Relaxed structures from a DFT study of interstitial N at the 30° Shockley partial in Si (Fd-3m)

They can include metastable forms and reference structures, such as a clean host or a free molecule. Learned potentials proposed many of the starting structures, and made any amorphous part.

The defect in the dipole's cell (NSi576, charge +1), relaxed in r2SCAN:
577
Lattice="20.5541 -18.8822 0.9265 19.5229 18.8822 -0.7957 0 0 15.3992" pbc="T T T"
Si 11.992 9.024 -0.32
Si 27.569 9.822 -0.251
Si 25.386 6.672 -0.157
Si 25.363 9.021 -0.175
Si 14.234 9.799 -0.211
Si 14.264 12.164 -0.202
Si 16.551 3.531 -0.078
Si 16.5 5.886 -0.149
Si 23.176 5.882 -0.11
Si 18.724 6.667 -0.117
Si 18.706 9.023 -0.14
Si 20.929 9.807 -0.132
Si 20.938 12.163 -0.112
Si 16.505 12.943 -0.134
Si 23.156 12.951 -0.133
Si 16.569 15.301 -0.074
Si 23.192 15.307 -0.074
Si 21.026 2.74 -0.03
Si 23.234 3.529 -0.048
Si 18.809 16.103 -0.039
Si 12.378 -0.411 0.141
Si 18.928 -0.397 0.098
Si 14.55 0.388 0.073
Si 21.138 0.387 0.09
Si 19.054 -2.75 0.187
Si 12.422 -2.778 0.265
Si 25.769 -2.75 0.269
Si 28.092 -6.665 0.405
Si 10.287 -6.031 0.435
Si 10.283 -3.724 0.434
Si 30.342 -3.451 0.443
Si 30.329 -5.843 0.502
Si 8.049 -6.726 0.56
Si 5.875 -2.769 0.668
Si 32.63 -2.751 0.778
Si 5.948 -0.39 0.842
Si 3.782 0.41 0.926
Si 39.589 -0.413 1.023
Si 37.413 0.401 1.042
Si 32.923 -0.409 1.111
Si 4.063 2.763 1.151
Si 6.332 3.528 1.237
Si 6.376 5.892 1.315
Si 33.137 3.621 1.41
Si 33.147 5.959 1.471
Si 8.625 6.643 1.517
Si 28.711 6.706 1.631
Si 28.695 9.05 1.645
Si 10.875 9.835 1.579
Si 9.182 -0.622 1.712
Si 10.949 2.692 1.679
Si 30.958 2.836 1.68
Si 13.136 5.877 1.681
Si 15.357 9.026 1.732
Si 13.173 3.514 1.764
Si 26.56 3.543 1.816
Si 19.843 5.88 1.817
Si 26.512 5.897 1.758
Si 15.367 6.665 1.759
Si 22.06 6.664 1.811
Si 22.038 9.017 1.79
Si 17.588 9.807 1.78
Si 24.253 9.801 1.756
Si 24.253 12.15 1.773
Si 17.606 12.167 1.801
Si 19.835 12.951 1.821
Si 17.682 2.743 1.869
Si 24.363 2.742 1.878
Si 19.899 3.526 1.88
Si 19.887 15.308 1.885
Si 22.112 16.106 1.874
Si 15.599 -0.4 2.045
Si 22.305 -0.4 2.009
Si 28.933 -0.382 1.999
Si 11.243 0.367 2.037
Si 17.805 0.391 2.013
Si 24.525 0.391 1.985
Si 17.972 -16.114 2.073
Si 20.196 -15.316 2.061
Si 20.244 -12.959 2.14
Si 20.185 -3.533 2.119
Si 15.728 -2.753 2.13
Si 22.406 -2.753 2.13
Si 22.473 -12.177 2.16
Si 15.833 -12.148 2.193
Si 15.828 -9.8 2.224
Si 22.489 -9.818 2.194
Si 18.044 -9.02 2.188
Si 24.722 -9.042 2.244
Si 18.02 -6.668 2.179
Si 24.712 -6.68 2.226
Si 13.572 -5.903 2.241
Si 20.238 -5.887 2.172
Si 13.528 -3.551 2.192
Si 26.915 -3.534 2.23
Si 31.061 0.54 2.182
Si 11.389 -9.059 2.347
Si 26.945 -5.897 2.305
Si 9.168 -2.881 2.325
Si 29.145 -2.72 2.31
Si 29.2 -9.857 2.403
Si 11.376 -6.721 2.369
Si 31.449 -6.664 2.463
Si 6.941 -5.953 2.5
Si 6.96 -3.615 2.542
Si 33.705 -5.926 2.64
Si 33.756 -3.568 2.698
Si 7.252 0.366 2.691
Si 36.025 -2.791 2.782
Si 2.714 -0.407 2.847
Si 0.522 0.398 2.889
Si 34.267 0.406 2.937
Si 36.385 -0.444 2.955
Si 7.476 2.705 3.146
Si 34.213 2.769 3.281
Si 32.035 6.728 3.414
Si 9.747 3.43 3.535
Si 9.752 5.821 3.477
Si 11.992 9.025 3.532
Si 29.811 3.678 3.569
Si 29.809 6.003 3.565
Si 11.987 6.644 3.578
Si 14.23 9.808 3.645
Si 27.581 9.816 3.589
Si 14.319 2.735 3.73
Si 16.495 5.881 3.701
Si 23.184 5.882 3.734
Si 18.721 6.664 3.732
Si 25.393 6.676 3.685
Si 18.706 9.021 3.708
Si 25.369 9.027 3.67
Si 20.93 9.807 3.716
Si 14.251 12.176 3.661
Si 20.945 12.164 3.735
Si 16.492 12.95 3.727
Si 23.167 12.951 3.713
Si 21.03 2.741 3.813
Si 27.662 2.779 3.756
Si 16.545 3.524 3.772
Si 23.238 3.528 3.794
Si 16.545 15.311 3.795
Si 23.215 15.308 3.771
Si 18.786 16.102 3.822
Si 18.961 -0.397 3.927
N 31.433 0.27 3.9
Si 21.166 0.388 3.914
Si 27.804 0.422 3.904
Si 21.276 -16.117 3.979
Si 16.893 -15.304 4.026
Si 23.518 -15.323 4.011
Si 19.06 -2.75 4.032
Si 12.227 -0.429 4.046
Si 25.6 -0.4 3.963
Si 14.441 0.385 3.951
Si 23.574 -12.965 4.089
Si 16.924 -12.948 4.1
Si 19.144 -12.167 4.075
Si 19.149 -9.81 4.109
Si 21.374 -9.03 4.116
Si 21.355 -6.673 4.105
Si 16.906 -5.89 4.105
Si 23.583 -5.896 4.136
Si 16.851 -3.538 4.054
Si 23.535 -3.538 4.076
Si 12.417 -2.774 4.122
Si 25.764 -2.754 4.122
Si 25.817 -12.192 4.158
Si 12.509 -9.824 4.242
Si 25.841 -9.825 4.183
Si 14.716 -9.024 4.16
Si 14.695 -6.676 4.154
Si 28.082 -9.05 4.301
Si 28.088 -6.671 4.257
Si 10.245 -5.911 4.291
Si 10.225 -3.551 4.297
Si 30.336 -3.468 4.293
Si 8.046 -6.721 4.407
Si 30.324 -5.855 4.356
Si 5.917 -2.792 4.509
Si 32.626 -2.781 4.614
Si 6.13 -0.43 4.63
Si 32.909 -0.432 4.623
Si 3.921 0.391 4.732
Si 39.486 -0.412 4.935
Si 37.289 0.398 4.978
Si 4.082 2.754 4.992
Si 6.345 3.517 5.072
Si 33.147 3.639 5.24
Si 6.384 5.884 5.157
Si 33.143 5.976 5.316
Si 30.711 0.799 5.35
Si 8.63 6.64 5.363
Si 10.873 9.832 5.43
Si 10.923 2.679 5.544
Si 13.127 5.866 5.534
Si 28.696 6.727 5.516
Si 28.688 9.064 5.506
Si 30.905 3.057 5.551
Si 13.16 3.499 5.618
Si 26.499 5.907 5.611
Si 15.362 6.657 5.609
Si 15.356 9.019 5.579
Si 22.038 9.016 5.637
Si 17.589 9.802 5.628
Si 24.253 9.798 5.604
Si 24.25 12.147 5.627
Si 17.61 12.162 5.646
Si 17.687 2.743 5.714
Si 24.343 2.746 5.732
Si 19.902 3.526 5.725
Si 26.536 3.555 5.672
Si 19.846 5.88 5.663
Si 22.062 6.663 5.656
Si 19.84 12.95 5.667
Si 19.893 15.307 5.728
Si 22.121 16.105 5.713
Si 15.635 -0.4 5.849
Si 17.832 0.392 5.831
Si 17.955 -16.118 5.933
Si 20.183 -15.319 5.919
Si 22.256 -0.404 5.865
Si 28.851 -0.422 5.938
Si 24.456 0.392 5.857
Si 20.234 -12.962 5.994
Si 22.464 -12.177 6.014
Si 15.833 -12.143 6.04
Si 22.484 -9.818 6.045
Si 18.042 -9.021 6.04
Si 18.016 -6.669 6.033
Si 20.234 -5.89 6.024
Si 13.536 -3.554 6.04
Si 20.178 -3.536 5.971
Si 15.734 -2.753 5.971
Si 22.396 -2.756 5.981
Si 11.093 0.348 5.987
Si 15.826 -9.796 6.076
Si 24.718 -9.042 6.096
Si 24.709 -6.68 6.078
Si 13.577 -5.905 6.083
Si 26.906 -3.535 6.086
Si 11.388 -9.062 6.173
Si 11.38 -6.725 6.17
Si 26.944 -5.9 6.157
Si 29.153 -2.752 6.172
Si 29.2 -9.86 6.253
Si 31.44 -6.668 6.32
Si 9.145 -2.873 6.303
Si 6.936 -5.957 6.354
Si 6.944 -3.621 6.42
Si 33.683 -5.903 6.502
Si 33.725 -3.532 6.579
Si 35.976 -2.76 6.643
Si 2.773 -0.408 6.641
Si 7.093 0.393 6.643
Si 0.578 0.398 6.696
Si 36.019 -0.383 6.821
Si 33.733 0.457 6.856
Si 9.144 -0.621 6.957
Si 7.449 2.722 7.016
Si 34.135 2.784 7.151
Si 9.746 5.826 7.33
Si 32.026 6.732 7.275
Si 9.733 3.438 7.391
Si 29.801 5.997 7.444
Si 11.985 6.644 7.429
Si 11.993 9.023 7.381
Si 27.567 9.828 7.44
Si 29.786 3.666 7.511
Si 16.502 5.884 7.549
Si 25.381 6.676 7.541
Si 25.362 9.024 7.522
Si 14.232 9.806 7.489
Si 14.255 12.175 7.5
Si 14.334 2.734 7.577
Si 27.63 2.785 7.607
Si 16.554 3.529 7.62
Si 23.225 3.531 7.649
Si 23.173 5.884 7.586
Si 18.727 6.665 7.58
Si 18.708 9.022 7.558
Si 20.931 9.804 7.565
Si 20.94 12.161 7.586
Si 23.159 12.948 7.564
Si 16.494 12.956 7.563
Si 16.551 15.319 7.627
Si 23.194 15.304 7.624
Si 21.019 2.739 7.666
Si 18.793 16.107 7.66
Si 21.287 -16.118 7.822
Si 12.383 -0.411 7.84
Si 18.921 -0.398 7.788
Si 25.556 -0.405 7.801
Si 14.556 0.388 7.771
Si 21.127 0.386 7.774
Si 27.729 0.434 7.784
Si 16.85 -15.324 7.873
Si 23.528 -15.326 7.851
Si 23.579 -12.967 7.933
Si 19.126 -12.178 7.927
Si 16.843 -3.535 7.906
Si 23.525 -3.544 7.926
Si 19.052 -2.751 7.884
Si 16.901 -12.963 7.952
Si 25.822 -12.199 8.002
Si 19.142 -9.819 7.96
Si 25.842 -9.831 8.031
Si 14.71 -9.025 8.012
Si 21.367 -9.037 7.967
Si 14.684 -6.676 8.007
Si 21.35 -6.679 7.955
Si 16.896 -5.888 7.957
Si 23.577 -5.901 7.987
Si 12.424 -2.778 7.965
Si 25.749 -2.756 7.975
Si 12.495 -9.805 8.095
Si 28.083 -6.673 8.112
Si 10.289 -6.032 8.134
Si 10.285 -3.724 8.133
Si 28.081 -9.052 8.151
Si 30.319 -5.858 8.213
Si 30.326 -3.47 8.172
Si 8.049 -6.723 8.254
Si 5.878 -2.774 8.365
Si 32.59 -2.716 8.502
Si 5.953 -0.394 8.539
Si 3.788 0.408 8.621
Si 39.494 -0.403 8.71
Si 37.279 0.404 8.733
Si 32.764 -0.361 8.891
Si 4.063 2.762 8.85
Si 6.332 3.527 8.937
Si 6.376 5.891 9.015
Si 33.104 3.62 9.125
Si 33.13 5.958 9.176
Si 8.626 6.641 9.217
Si 10.875 9.83 9.279
Si 9.188 -0.624 9.412
Si 10.952 2.692 9.379
Si 30.898 2.896 9.4
Si 13.138 5.876 9.38
Si 28.677 6.769 9.361
Si 15.359 9.025 9.427
Si 28.678 9.094 9.357
Si 13.176 3.513 9.463
Si 26.528 3.56 9.534
Si 19.845 5.879 9.516
Si 26.494 5.913 9.464
Si 15.369 6.664 9.456
Si 22.061 6.664 9.512
Si 22.039 9.016 9.489
Si 17.59 9.809 9.475
Si 24.254 9.801 9.456
Si 24.255 12.149 9.473
Si 17.606 12.17 9.492
Si 19.836 12.953 9.515
Si 17.683 2.742 9.569
Si 24.336 2.748 9.584
Si 19.9 3.525 9.581
Si 19.886 15.311 9.577
Si 22.111 16.106 9.568
Si 15.603 -0.399 9.745
Si 22.247 -0.404 9.711
Si 28.801 -0.386 9.718
Si 11.248 0.367 9.736
Si 17.81 0.39 9.712
Si 24.437 0.394 9.702
Si 17.949 -16.12 9.772
Si 20.18 -15.324 9.757
Si 20.234 -12.966 9.839
Si 20.176 -3.538 9.82
Si 15.729 -2.752 9.83
Si 22.393 -2.756 9.832
Si 15.82 -12.154 9.895
Si 22.465 -12.183 9.86
Si 15.822 -9.805 9.925
Si 22.483 -9.823 9.894
Si 18.038 -9.025 9.888
Si 24.716 -9.047 9.944
Si 18.015 -6.673 9.879
Si 24.704 -6.685 9.927
Si 13.573 -5.9 9.942
Si 20.232 -5.892 9.872
Si 13.53 -3.548 9.892
Si 26.895 -3.537 9.937
Si 26.935 -5.9 10.009
Si 9.17 -2.883 10.024
Si 29.118 -2.716 10.02
Si 30.864 0.62 9.957
Si 29.2 -9.859 10.104
Si 11.387 -9.054 10.052
Si 11.377 -6.718 10.071
Si 31.451 -6.671 10.167
Si 6.943 -5.956 10.2
Si 6.962 -3.617 10.241
Si 33.698 -5.91 10.342
Si 33.743 -3.545 10.406
Si 7.256 0.364 10.387
Si 36.008 -2.775 10.488
Si 2.699 -0.406 10.526
Si 0.501 0.4 10.559
Si 36.272 -0.418 10.679
Si 34.11 0.394 10.732
Si 7.477 2.704 10.845
Si 34.197 2.767 10.986
Si 32.026 6.725 11.124
Si 9.748 3.429 11.234
Si 9.753 5.82 11.176
Si 11.994 9.022 11.231
Si 29.787 3.728 11.291
Si 29.787 6.037 11.269
Si 11.989 6.642 11.278
Si 14.233 9.805 11.339
Si 27.575 9.83 11.308
Si 14.321 2.735 11.431
Si 27.652 2.773 11.448
Si 16.497 5.881 11.4
Si 23.179 5.885 11.441
Si 18.723 6.664 11.431
Si 25.387 6.683 11.397
Si 18.707 9.022 11.405
Si 25.365 9.032 11.376
Si 20.931 9.807 11.415
Si 14.257 12.172 11.351
Si 20.945 12.164 11.431
Si 16.497 12.949 11.421
Si 23.167 12.951 11.411
Si 21.025 2.742 11.52
Si 16.547 3.523 11.472
Si 23.231 3.532 11.506
Si 16.553 15.308 11.485
Si 23.214 15.309 11.467
Si 18.791 16.103 11.516
Si 18.953 -0.397 11.637
Si 21.153 0.389 11.633
Si 27.689 0.406 11.609
Si 21.269 -16.118 11.674
Si 16.88 -15.311 11.724
Si 23.513 -15.325 11.706
Si 19.058 -2.75 11.735
Si 12.23 -0.427 11.747
Si 25.52 -0.402 11.655
Si 14.445 0.386 11.653
Si 16.917 -12.955 11.799
Si 23.573 -12.966 11.786
Si 19.137 -12.172 11.774
Si 19.145 -9.815 11.809
Si 21.369 -9.035 11.816
Si 21.349 -6.678 11.805
Si 16.904 -5.891 11.806
Si 23.575 -5.901 11.837
Si 16.85 -3.539 11.756
Si 23.524 -3.545 11.778
Si 12.418 -2.773 11.823
Si 25.743 -2.751 11.826
Si 25.816 -12.192 11.856
Si 12.509 -9.826 11.945
Si 25.842 -9.825 11.882
Si 14.715 -9.025 11.861
Si 14.694 -6.676 11.854
Si 28.083 -9.047 12
Si 28.091 -6.668 11.957
Si 10.245 -5.909 11.994
Si 10.226 -3.549 11.998
Si 30.345 -3.46 11.995
Si 8.043 -6.71 12.117
Si 30.33 -5.849 12.051
Si 5.918 -2.793 12.206
Si 32.633 -2.743 12.329
Si 6.127 -0.43 12.321
Si 3.917 0.392 12.416
Si 30.936 0.612 12.421
Si 32.997 -0.406 12.639
Si 39.502 -0.41 12.613
Si 37.316 0.399 12.653
Si 4.08 2.754 12.688
Si 6.344 3.517 12.769
Si 33.136 3.618 12.938
Si 6.384 5.885 12.855
Si 33.143 5.955 13.018
Si 30.942 2.859 13.103
Si 8.63 6.641 13.061
Si 10.875 9.834 13.127
Si 10.923 2.679 13.243
Si 13.127 5.865 13.234
Si 28.7 6.724 13.233
Si 28.69 9.062 13.219
Si 13.159 3.498 13.318
Si 26.503 5.902 13.316
Si 15.362 6.656 13.307
Si 15.357 9.018 13.276
Si 22.036 9.018 13.34
Si 17.59 9.8 13.326
Si 24.25 9.801 13.309
Si 24.247 12.149 13.329
Si 17.614 12.159 13.341
Si 29.005 -0.358 13.439
Si 17.686 2.744 13.418
Si 24.352 2.744 13.438
Si 19.901 3.528 13.431
Si 26.548 3.55 13.373
Si 19.845 5.882 13.366
Si 22.06 6.665 13.361
Si 19.842 12.949 13.364
Si 19.898 15.306 13.422
Si 22.125 16.106 13.41
Si 17.831 0.393 13.542
Si 17.959 -16.115 13.628
Si 20.185 -15.316 13.616
Si 15.635 -0.4 13.555
Si 22.259 -0.403 13.584
Si 24.458 0.391 13.579
Si 20.237 -12.959 13.691
Si 15.829 -12.15 13.74
Si 22.467 -12.174 13.712
Si 22.488 -9.815 13.744
Si 18.041 -9.023 13.739
Si 18.016 -6.671 13.733
Si 20.233 -5.891 13.725
Si 13.535 -3.554 13.741
Si 20.178 -3.537 13.673
Si 15.733 -2.753 13.673
Si 22.395 -2.756 13.685
Si 11.09 0.348 13.686
Si 15.825 -9.802 13.775
Si 24.722 -9.036 13.795
Si 24.716 -6.673 13.775
Si 13.577 -5.906 13.784
Si 26.923 -3.517 13.777
Si 29.159 -2.696 13.846
Si 11.389 -9.062 13.875
Si 11.38 -6.726 13.872
Si 26.951 -5.885 13.852
Si 29.202 -9.859 13.95
Si 31.448 -6.666 14.014
Si 9.143 -2.871 14.003
Si 6.933 -5.952 14.062
Si 6.941 -3.616 14.124
Si 33.698 -5.917 14.194
Si 33.749 -3.554 14.258
Si 36.007 -2.775 14.343
Si 2.788 -0.407 14.331
Si 7.084 0.393 14.34
Si 0.602 0.4 14.377
Si 36.2 -0.41 14.563
Si 34.014 0.43 14.615
Si 9.138 -0.619 14.655
Si 7.446 2.722 14.714
Si 34.177 2.789 14.837
Si 9.745 5.826 15.029
Si 32.036 6.722 14.968
Si 9.731 3.438 15.09
Si 29.87 3.535 15.12
Si 29.844 5.9 15.108
Si 11.983 6.645 15.128
Si 14.332 2.735 15.277
Si 27.678 2.765 15.29
Si 27.892 0.423 15.396
Si 21.291 -16.115 15.519
Si 23.53 -15.323 15.549
Si 25.672 -0.398 15.474
Si 16.875 -15.311 15.576
Si 16.916 -12.954 15.65
Si 23.582 -12.964 15.631
Si 19.138 -12.169 15.626
Si 16.844 -3.535 15.607
Si 23.54 -3.536 15.624
Si 25.825 -12.195 15.701
Si 19.149 -9.812 15.659
Si 25.846 -9.826 15.729
Si 14.711 -9.028 15.711
Si 21.374 -9.031 15.666
Si 14.685 -6.679 15.707
Si 21.358 -6.673 15.654
Si 16.896 -5.889 15.657
Si 23.586 -5.894 15.685
Si 12.497 -9.814 15.794
Si 28.085 -9.046 15.848
